Relaxed surfaces of Y2AlN (Cmcm)

Miller indices refer to the conventional cell with roughly a = 3.5 Å, b = 18.0 Å, c = 4.8 Å. A slab's termination, or an adsorbate's site, needn't be the most stable one. Unless it was free, the lattice is the bulk crystal's, which may come from another functional.

A (150) slab (10 Al, 10 N and 20 Y atoms, net moment 4.6 μB), relaxed in r2SCAN:
40
Lattice="4.7369 0 0 0 12.817 0 0 0 26.4934" pbc="T T F"
Al 3.553 11.961 7.917
Y 3.553 7.527 7.984
Y 1.184 10.055 8.127
N 3.553 5.146 8.194
N 1.184 7.647 8.172
Y 3.553 2.683 8.329
Y 1.184 5.307 8.259
Al 1.184 0.38 8.66
Al 3.553 9.953 10.156
N 3.553 2.719 10.629
Y 3.553 5.188 10.582
N 1.184 5.278 10.617
Y 1.184 7.752 10.61
Y 3.553 0.243 10.83
Y 1.184 2.856 10.778
Al 1.184 10.87 11.212
Al 3.553 7.452 12.839
Y 3.553 2.753 13.107
Y 1.184 5.334 13.136
N 1.184 2.871 13.216
N 3.553 0.336 13.278
Y 1.184 0.453 13.386
Y 3.553 10.689 13.357
Al 1.184 8.571 13.654
Al 3.553 5.153 15.282
Y 3.553 0.35 15.716
Y 1.184 2.963 15.663
N 1.184 0.487 15.865
Y 3.553 8.271 15.884
N 3.553 10.745 15.876
Y 1.184 10.836 15.911
Al 1.184 6.07 16.338
Al 3.553 2.826 17.833
Y 1.184 0.523 18.164
Y 3.553 10.716 18.235
N 3.553 8.376 18.321
N 1.184 10.877 18.299
Y 3.553 5.968 18.366
Y 1.184 8.496 18.509
Al 1.184 4.062 18.576

A (130) slab (8 Al, 8 N and 16 Y atoms, net moment 4.8 μB), relaxed in r2SCAN with the first 12 atoms held:
32
Lattice="4.7369 0 0 0 10.7239 0 0 0 27.3351" pbc="T T F"
N 3.553 4.996 12.012
Y 1.184 5.142 12.094
Y 3.553 2.617 12.686
Al 3.553 10.113 12.881
Al 1.184 0.611 13.57
Y 1.184 8.107 13.765
Y 3.553 5.582 14.357
N 1.184 5.728 14.439
N 3.553 3.273 15.07
Y 1.184 3.419 15.152
Y 3.553 0.894 15.743
Al 3.553 8.39 15.939
Y 1.184 0.655 7.772
Y 3.553 8.997 8.233
N 1.184 9.208 8.441
N 3.553 6.757 9.019
Y 1.184 6.922 9.062
Y 3.553 4.413 9.681
Al 3.553 1.137 9.773
Al 1.184 2.373 10.415
Y 1.184 9.857 10.768
Y 3.553 7.346 11.332
N 1.184 7.449 11.354
Al 1.184 9.619 16.619
Y 1.184 6.32 16.857
N 1.184 3.813 17.387
Y 3.553 3.849 17.518
N 3.553 1.571 18.085
Y 1.184 1.697 18.249
Al 3.553 6.976 18.702
Y 3.553 10.013 18.678
Al 1.184 8.286 19.288

A (130) slab (16 Al, 16 N and 32 Y atoms, net moment 9.7 μB), relaxed in r2SCAN:
64
Lattice="4.7369 0 0 0 21.4478 0 0 0 28.2192" pbc="T T F"
Al 3.553 20.429 8.052
Al 1.184 0.285 8.634
Y 1.184 7.952 8.649
Y 1.184 18.677 8.655
Y 3.553 5.585 9.1
Y 3.553 16.272 9.131
N 1.184 5.784 9.296
N 1.184 16.406 9.305
Y 1.184 3.448 9.84
N 3.553 14.041 9.898
Y 1.184 14.181 9.926
N 3.553 3.45 9.959
Y 3.553 0.982 10.461
Y 3.553 11.682 10.551
Al 3.553 8.405 10.656
Al 3.553 19.105 10.719
Al 1.184 9.654 11.283
Al 1.184 20.34 11.344
Y 1.184 6.387 11.648
Y 1.184 17.117 11.636
Y 3.553 3.882 12.201
N 1.184 3.987 12.247
Y 3.553 14.619 12.218
N 1.184 14.729 12.239
N 3.553 1.567 12.904
N 3.553 12.245 12.851
Y 1.184 1.699 12.953
Y 1.184 12.426 12.964
Y 3.553 9.888 13.536
Y 3.553 20.631 13.539
Al 3.553 17.435 13.735
Al 3.553 6.643 13.805
Al 1.184 18.637 14.414
Al 1.184 7.845 14.484
Y 1.184 4.649 14.681
Y 1.184 15.391 14.683
Y 3.553 2.133 15.266
N 1.184 2.265 15.315
Y 3.553 12.854 15.255
N 1.184 13.035 15.368
N 3.553 10.551 15.98
Y 1.184 10.661 16.001
N 3.553 21.292 15.972
Y 1.184 21.398 16.018
Y 3.553 8.163 16.584
Y 3.553 18.893 16.571
Al 3.553 4.94 16.875
Al 3.553 15.626 16.936
Al 1.184 6.175 17.5
Al 1.184 16.875 17.563
Y 1.184 13.597 17.669
Y 1.184 2.85 17.759
N 1.184 0.382 18.26
Y 3.553 11.098 18.293
N 1.184 11.239 18.321
Y 3.553 0.384 18.379
N 3.553 8.873 18.914
N 3.553 19.495 18.923
Y 1.184 9.007 19.088
Y 1.184 19.695 19.119
Al 3.553 3.547 19.586
Y 3.553 6.603 19.564
Y 3.553 17.328 19.57
Al 1.184 4.851 20.167
